Relaxed structures: ScInSe2

In ScInSe2, a fraction x of the Sc atoms was replaced by Y. Every composition used one cell of 12 atoms with 3 of these sites, and the atoms and the lattice relaxed.

ScInSe2 (started in R-3m), relaxed in SOGGA (VASP):
{"group": "C2/m", "cell": {"a": 6.629, "b": 3.826, "c": 7.832, "beta": 106.36}, "sites": [["In", "2d", 0, 0.5, 0.5], ["Sc", "2a", 0, 0, 0], ["Se", "4i", 0.2351, 0.5, 0.2054]]}

ScInSe2 (R-3m), relaxed in r2SCAN+SOC (our DFT code):
{"group": "R-3m", "cell": {"a": 3.923, "c": 22.949}, "sites": [["In", "3b", 0, 0, 0.5], ["Sc", "3a", 0, 0, 0], ["Se", "6c", 0, 0, 0.2671]]}

ScInSe2 (started in R-3m), relaxed in r2SCAN50 (our DFT code):
{"group": "C2/m", "cell": {"a": 6.785, "b": 3.918, "c": 8.042, "beta": 106.3}, "sites": [["In", "2d", 0, 0.5, 0.5], ["Sc", "2a", 0, 0, 0], ["Se", "4i", 0.2313, 0.5, 0.1945]]}

ScInSe2 (started in R-3m), relaxed in LDA (CP2K):
{"group": "C2/m", "cell": {"a": 6.623, "b": 3.822, "c": 7.751, "beta": 106.53}, "sites": [["In", "2d", 0, 0.5, 0.5], ["Sc", "2a", 0, 0, 0], ["Se", "4i", 0.235, 0.5, 0.2049]]}

YSc2In3Se6 (C2/m), relaxed in SOGGA (VASP):
{"group": "C2/m", "cell": {"a": 6.752, "b": 11.671, "c": 7.857, "beta": 106.55}, "sites": [["In", "2d", 0, 0.5, 0.5], ["In", "4h", 0, 0.1609, 0.5], ["Sc", "4g", 0, 0.3328, 0], ["Se", "4i", 0.2214, 0.5, 0.205], ["Se", "8j", 0.2433, 0.1732, 0.2105], ["Y", "2a", 0, 0, 0]]}

YSc2In3Se6 (C2/m), relaxed in r2SCAN+SOC (our DFT code):
{"group": "C2/m", "cell": {"a": 6.926, "b": 11.981, "c": 8.006, "beta": 106.72}, "sites": [["In", "2d", 0, 0.5, 0.5], ["In", "4h", 0, 0.1631, 0.5], ["Sc", "4g", 0, 0.3333, 0], ["Se", "4i", 0.2198, 0.5, 0.199], ["Se", "8j", 0.2408, 0.1733, 0.2033], ["Y", "2a", 0, 0, 0]]}

YSc2In3Se6 (C2/m), relaxed in r2SCAN50 (our DFT code):
{"group": "C2/m", "cell": {"a": 6.917, "b": 11.969, "c": 8.062, "beta": 106.55}, "sites": [["In", "2d", 0, 0.5, 0.5], ["In", "4h", 0, 0.1636, 0.5], ["Sc", "4g", 0, 0.3334, 0], ["Se", "4i", 0.2181, 0.5, 0.1951], ["Se", "8j", 0.2394, 0.1735, 0.1992], ["Y", "2a", 0, 0, 0]]}

YSc2In3Se6 (C2/m), relaxed in LDA (CP2K):
{"group": "C2/m", "cell": {"a": 6.742, "b": 11.657, "c": 7.774, "beta": 106.73}, "sites": [["In", "2d", 0, 0.5, 0.5], ["In", "4h", 0, 0.1616, 0.5], ["Sc", "4g", 0, 0.3329, 0], ["Se", "4i", 0.2219, 0.5, 0.205], ["Se", "8j", 0.2429, 0.1731, 0.21], ["Y", "2a", 0, 0, 0]]}

Y2ScIn3Se6 (C2/m), relaxed in r2SCAN+SOC (our DFT code):
{"group": "C2/m", "cell": {"a": 7.05, "b": 12.197, "c": 8.038, "beta": 106.96}, "sites": [["In", "2c", 0, 0, 0.5], ["In", "4h", 0, 0.3308, 0.5], ["Sc", "2b", 0, 0.5, 0], ["Se", "4i", 0.2482, 0, 0.2079], ["Se", "8j", 0.2281, 0.3399, 0.2034], ["Y", "4g", 0, 0.1665, 0]]}

YInSe2 (R-3m), relaxed in r2SCAN+SOC (our DFT code):
{"group": "R-3m", "cell": {"a": 4.137, "c": 23.15}, "sites": [["In", "3b", 0, 0, 0.5], ["Se", "6c", 0, 0, 0.264], ["Y", "3a", 0, 0, 0]]}

YInSe2 (started in R-3m), relaxed in r2SCAN50 (our DFT code):
{"group": "C2/m", "cell": {"a": 7.16, "b": 4.135, "c": 8.116, "beta": 107.09}, "sites": [["In", "2d", 0, 0.5, 0.5], ["Se", "4i", 0.2348, 0.5, 0.2046], ["Y", "2a", 0, 0, 0]]}

YInSe2 (R-3m), relaxed in LDA (CP2K):
{"group": "R-3m", "cell": {"a": 4.018, "c": 22.491}, "sites": [["In", "3b", 0, 0, 0.5], ["Se", "6c", 0, 0, 0.2618], ["Y", "3a", 0, 0, 0]]}
